Relaxed crystal structures

CdSnO3 (Pnma), relaxed in HSEsol:
{"group": "Pnma", "cell": {"a": 5.543, "b": 7.83, "c": 5.422}, "sites": [["Cd", "4c", 0.0459, 0.25, 0.4887], ["Sn", "4a", 0, 0, 0], ["O", "4c", 0.4484, 0.25, 0.6129], ["O", "8d", 0.1968, 0.5605, 0.6935]]}
